Relaxed structures from a DFT study of P substituting for Ni at the (101) twin boundary in MnP-type NiSi

They can include metastable forms and reference structures, such as a clean host or a free molecule. Learned potentials proposed many of the starting structures, and made any amorphous part.

A bicrystal and its third vector (Ni111PSi112), relaxed in r2SCAN:
224
Lattice="6.6893 7.5588 0.0022 -6.6893 7.5588 0.006 -0.0075 0.0145 26.6864" pbc="T T T"
Si -4.183 5.129 0.206
Si 2.51 5.125 0.21
Si -0.836 4.467 0.296
Ni -2.245 6.386 0.342
Ni 0.575 6.387 0.346
Ni 4.444 6.388 0.347
Si -0.838 12.026 0.303
Ni 0.57 13.947 0.346
Ni -2.637 4.141 1.696
Ni 0.964 4.14 1.7
Ni -2.633 11.697 1.707
Ni 0.959 11.697 1.7
Si 0.839 1.823 1.822
Ni -4.186 7.776 1.784
Ni 2.51 7.775 1.779
Si -2.513 9.378 1.825
Si 0.842 9.379 1.821
Si 4.175 9.382 1.819
Ni -0.834 7.816 1.915
Ni 5.851 7.819 1.91
Si -2.509 6.309 2.58
Si 0.836 6.306 2.587
Si 4.185 6.303 2.588
Si 0.828 13.863 2.585
Si -0.837 4.372 3.187
Si -0.837 11.928 3.207
Si 2.511 4.403 3.319
Si 2.504 11.963 3.313
Si -4.184 8.863 3.834
Si 2.509 8.861 3.829
Si -0.84 1.305 3.883
Si -0.835 8.859 3.891
Ni -2.506 2.87 4.018
Ni 0.829 2.869 4.022
Ni -2.503 10.423 4.032
Ni 0.831 10.424 4.028
Ni -4.186 6.61 4.129
Ni -0.837 6.573 4.133
Ni 2.512 6.608 4.138
Ni -0.838 14.133 4.15
Ni -0.835 4.365 5.491
Ni 2.51 4.368 5.549
Ni -5.856 8.212 5.457
Ni -2.515 8.209 5.458
Ni 0.846 8.211 5.458
Ni 4.175 8.212 5.453
Ni -0.837 11.925 5.517
Ni 2.505 11.921 5.539
Si -2.51 5.941 5.673
Si 0.834 5.949 5.687
Si 4.184 5.953 5.701
Si 0.835 13.511 5.694
Si -2.508 2.855 6.286
Si 0.831 2.857 6.291
Si -2.503 10.413 6.298
Si 0.834 10.415 6.297
Si -4.19 8.488 7.02
Si -0.834 8.482 7.024
Si 2.514 8.482 7.034
Si 5.85 8.479 7.025
Si -0.837 5.389 7.623
Si -4.198 5.387 7.653
Si 2.526 5.397 7.67
Si -0.84 12.952 7.657
Ni -5.854 6.976 7.819
Ni -2.517 6.978 7.773
Ni 0.837 6.979 7.81
Ni 4.186 6.976 7.82
Ni -0.841 3.126 7.861
Ni 2.515 3.135 7.86
Ni -0.836 10.688 7.873
Ni 2.509 10.687 7.872
Ni -2.508 4.742 9.179
Ni 0.836 4.769 9.176
Ni 0.792 12.33 9.211
Ni -4.179 8.471 9.282
Ni -0.844 8.487 9.294
Ni 2.516 8.477 9.3
Ni 5.853 8.483 9.292
Ni -2.47 12.31 9.252
Si 0.838 2.482 9.422
Si 0.839 10.041 9.441
Si -2.517 10.046 9.47
Si 4.183 10.041 9.473
Si -2.5 6.943 10
Si 4.194 6.944 10.079
Si -5.818 6.973 10.104
Si 0.792 6.989 10.088
Si -4.194 5.044 10.729
Si -0.825 5.053 10.729
Si 2.484 5.085 10.738
Si -0.824 12.614 10.956
Ni 0.853 3.542 11.409
Ni 0.85 11.114 11.421
Si -0.828 2.001 11.487
Ni -2.498 3.592 11.481
Si -4.228 9.484 11.467
Si -0.804 9.541 11.486
Si 2.519 9.548 11.501
Ni -2.555 11.074 11.527
Ni -4.031 7.201 11.622
Ni -0.958 7.221 11.623
Ni 2.514 7.248 11.591
Ni 5.852 7.27 11.575
Ni -4.354 4.932 12.979
Ni -0.596 4.942 12.98
Ni 2.193 4.999 13.03
Si -5.823 6.857 12.998
Si -2.487 6.25 13.12
Si 0.805 6.881 13.07
Si 4.189 7.051 13.097
P -2.337 12.171 13.424
Si -2.511 9.708 13.481
Si 4.171 10.31 13.541
Si 0.838 3.077 13.614
Si 0.854 10.649 13.603
Ni -0.72 1.159 13.674
Ni -4.484 8.724 13.683
Ni 2.377 8.721 13.695
Ni -0.537 8.755 13.686
Ni 2.721 3.497 14.993
Ni -1.061 11.072 14.993
Ni -0.904 3.456 15.055
Si -4.202 5.766 15.135
Ni -2.518 7.375 15.105
Ni 2.568 11.017 15.067
Si -0.841 5.768 15.153
Ni -5.913 7.284 15.202
Si 2.484 5.826 15.26
Ni 0.81 7.361 15.263
Ni 4.184 7.39 15.273
Si -0.881 13.332 15.353
Si -0.835 1.325 15.944
Si -4.21 8.827 15.908
Si -0.861 8.862 15.932
Si 2.488 8.875 15.955
Si 0.868 3.228 16.543
Si 0.786 10.799 16.546
Si -2.51 3.207 16.641
Si -2.529 10.724 16.714
Si -2.521 6.282 17.163
Si 0.811 6.305 17.248
Si 4.16 6.289 17.275
Si 0.839 13.847 17.256
Ni -0.838 4.732 17.372
Ni 2.483 4.722 17.393
Ni -0.854 12.266 17.427
Ni 2.496 12.286 17.371
Ni 0.838 1.008 17.468
Ni -2.538 8.531 17.478
Ni 0.804 8.592 17.487
Ni 4.17 8.566 17.506
Ni -4.184 6.938 18.803
Ni -0.865 6.939 18.807
Ni 2.484 6.945 18.825
Ni 5.849 6.938 18.836
Ni -2.517 3.228 18.882
Ni 0.836 3.231 18.855
Ni -2.532 10.791 18.923
Ni 0.806 10.79 18.859
Si -0.834 1.643 19.036
Si 2.484 9.215 19.031
Si -4.196 9.198 19.05
Si -0.863 9.196 19.059
Si -0.849 4.729 19.644
Si 2.496 12.29 19.641
Si 2.483 4.746 19.671
Si -0.847 12.291 19.698
Si -5.861 6.665 20.391
Si -2.521 6.658 20.389
Si 0.807 6.67 20.391
Si 4.17 6.672 20.396
Si 0.819 2.204 20.988
Si -2.525 9.754 21.022
Si 0.82 9.761 20.993
Si 4.169 9.752 20.998
Ni 2.491 8.178 21.142
Ni -2.527 4.456 21.221
Ni 0.816 4.464 21.226
Ni -4.197 8.168 21.152
Ni -0.853 8.172 21.191
Ni 5.844 8.179 21.185
Ni -2.535 12.023 21.245
Ni 0.84 12.02 21.229
Ni -0.85 2.824 22.544
Ni 2.489 2.862 22.554
Ni -0.85 10.386 22.554
Ni 2.494 10.418 22.553
Ni -5.868 6.672 22.659
Ni -2.519 6.674 22.655
Ni 0.811 6.675 22.659
Ni 4.17 6.676 22.663
Si -0.855 5.111 22.799
Si -0.848 12.673 22.808
Si -4.191 5.109 22.858
Si 2.488 5.115 22.86
Si -4.197 8.213 23.379
Si 2.491 8.211 23.37
Si -0.852 8.179 23.498
Si 5.841 8.176 23.489
Si 0.816 2.553 24.103
Si -2.522 10.115 24.107
Si 0.818 10.114 24.102
Si 4.17 10.112 24.1
Ni -0.851 4.067 24.775
Ni -0.851 11.626 24.783
Ni 2.49 4.026 24.909
Si -2.528 5.631 24.863
Si 0.825 5.632 24.865
Si 4.16 5.629 24.868
Ni 2.495 11.583 24.909
Si 0.827 13.188 24.866
Ni -5.742 7.947 24.994
Ni -2.65 7.949 24.993
Ni 0.947 7.949 24.988
Ni 4.039 7.947 24.986
Ni -2.259 2.636 26.338
Ni 0.557 2.637 26.342
Ni -2.262 10.197 26.347
Ni 0.559 10.196 26.342
Si -0.852 8.277 26.396
Si 5.837 8.274 26.388
Si -4.196 8.936 26.484
Si 2.494 8.938 26.477
